Relaxed crystal structures

LaRu2SnN (Cmcm), relaxed in r2SCAN:
{"group": "Cmcm", "cell": {"a": 4.144, "b": 11.738, "c": 7.478}, "sites": [["La", "4c", 0, 0.4489, 0.25], ["Ru", "8f", 0, 0.1523, 0.0548], ["Sn", "4c", 0, 0.728, 0.25], ["N", "4a", 0, 0, 0]]}

LaRu2SbN (Cmcm), relaxed in r2SCAN:
{"group": "Cmcm", "cell": {"a": 4.088, "b": 11.828, "c": 7.457}, "sites": [["La", "4c", 0, 0.4521, 0.25], ["Ru", "8f", 0, 0.1525, 0.0503], ["Sb", "4c", 0, 0.7285, 0.25], ["N", "4a", 0, 0, 0]]}

LaIr2InN (Cmcm), relaxed in r2SCAN:
{"group": "Cmcm", "cell": {"a": 4.115, "b": 11.995, "c": 7.518}, "sites": [["La", "4c", 0, 0.4472, 0.25], ["Ir", "8f", 0, 0.1505, 0.0497], ["In", "4c", 0, 0.7272, 0.25], ["N", "4a", 0, 0, 0]]}

LaY2IrN (Cmcm), relaxed in r2SCAN:
{"group": "Cmcm", "cell": {"a": 3.603, "b": 12.262, "c": 9.797}, "sites": [["La", "4c", 0, 0.9217, 0.25], ["Y", "8f", 0, 0.628, 0.0668], ["Ir", "4c", 0, 0.2491, 0.25], ["N", "4a", 0, 0, 0]]}

LaY2SbN (Cmcm), relaxed in r2SCAN:
{"group": "Cmcm", "cell": {"a": 3.883, "b": 12.501, "c": 9.87}, "sites": [["La", "4c", 0, 0.9487, 0.25], ["Y", "8f", 0, 0.6247, 0.0439], ["Sb", "4c", 0, 0.2404, 0.25], ["N", "4a", 0, 0, 0]]}

La2N3 (Cmcm), relaxed in r2SCAN:
{"group": "Cmcm", "cell": {"a": 5.186, "b": 6.187, "c": 10.353}, "sites": [["La", "4a", 0, 0, 0], ["La", "4c", 0, 0.4512, 0.25], ["N", "4c", 0, 0.0438, 0.25], ["N", "8f", 0, 0.6054, 0.0041]]}

CaLaN3 (Cmcm), relaxed in r2SCAN:
{"group": "Cmcm", "cell": {"a": 4.958, "b": 5.966, "c": 10.497}, "sites": [["Ca", "4a", 0, 0, 0], ["La", "4c", 0, 0.4387, 0.25], ["N", "4c", 0, 0.0342, 0.25], ["N", "8f", 0, 0.6049, 0.005]]}

SrLaN3 (Cmcm), relaxed in r2SCAN:
{"group": "Cmcm", "cell": {"a": 5.114, "b": 6.24, "c": 10.801}, "sites": [["Sr", "4a", 0, 0, 0], ["La", "4c", 0, 0.4329, 0.25], ["N", "4c", 0, 0.0564, 0.25], ["N", "8f", 0, 0.6002, 0.0023]]}

SrLaN3 (C2/m), relaxed in r2SCAN:
{"group": "C2/m", "cell": {"a": 6.244, "b": 5.367, "c": 20.324, "beta": 90.13}, "sites": [["Sr", "4i", 0.4618, 0, 0.1247], ["Sr", "4i", 0.4682, 0, 0.6248], ["La", "2a", 0, 0, 0], ["La", "2c", 0, 0, 0.5], ["La", "4i", 0.0018, 0, 0.2462], ["N", "4i", 0.0189, 0, 0.6187], ["N", "4i", 0.025, 0, 0.1288], ["N", "4i", 0.397, 0, 0.7514], ["N", "4i", 0.3984, 0, 0.9981], ["N", "4i", 0.4002, 0, 0.498], ["N", "4i", 0.4012, 0, 0.2522]]}

LaCeN3 (Cmcm), relaxed in r2SCAN:
{"group": "Cmcm", "cell": {"a": 5.078, "b": 5.967, "c": 10.045}, "sites": [["Ce", "4a", 0, 0, 0], ["La", "4c", 0, 0.4628, 0.25], ["N", "4c", 0, 0.0305, 0.25], ["N", "8f", 0, 0.6125, 0.0049]]}

LaEuN3 (Cmcm), relaxed in r2SCAN:
{"group": "Cmcm", "cell": {"a": 5.061, "b": 6.016, "c": 10.325}, "sites": [["Eu", "4a", 0, 0, 0], ["La", "4c", 0, 0.453, 0.25], ["N", "4c", 0, 0.0374, 0.25], ["N", "8f", 0, 0.6065, 0.0041]]}

CaLaN3 (I41md), relaxed in r2SCAN:
{"group": "I4_1md", "cell": {"a": 5.176, "c": 11.258}, "sites": [["N", "4a", 0, 0, 0], ["La", "4a", 0, 0, 0.2224], ["N", "4a", 0, 0, 0.4483], ["N", "4a", 0, 0, 0.5585], ["Ca", "4a", 0, 0, 0.7665]]}

CaLaN3 (P4/nmm), relaxed in r2SCAN:
{"group": "P4/nmm", "origin": 2, "cell": {"a": 3.671, "c": 11.611}, "sites": [["N", "2c", 0.25, 0.25, 0.8942], ["La", "2c", 0.25, 0.25, 0.1124], ["N", "2c", 0.25, 0.25, 0.334], ["N", "2c", 0.25, 0.25, 0.4424], ["Ca", "2c", 0.25, 0.25, 0.6377]]}

CaLaN3 (Cm), relaxed in r2SCAN:
{"group": "Cm", "cell": {"a": 6.608, "b": 3.684, "c": 6.96, "beta": 115.12}, "sites": [["N", "2a", 0, 0, 0], ["La", "2a", 0.7413, 0, 0.1987], ["N", "2a", 0.554, 0, 0.4471], ["N", "2a", 0.4513, 0, 0.5606], ["Ca", "2a", 0.2376, 0, 0.7569]]}
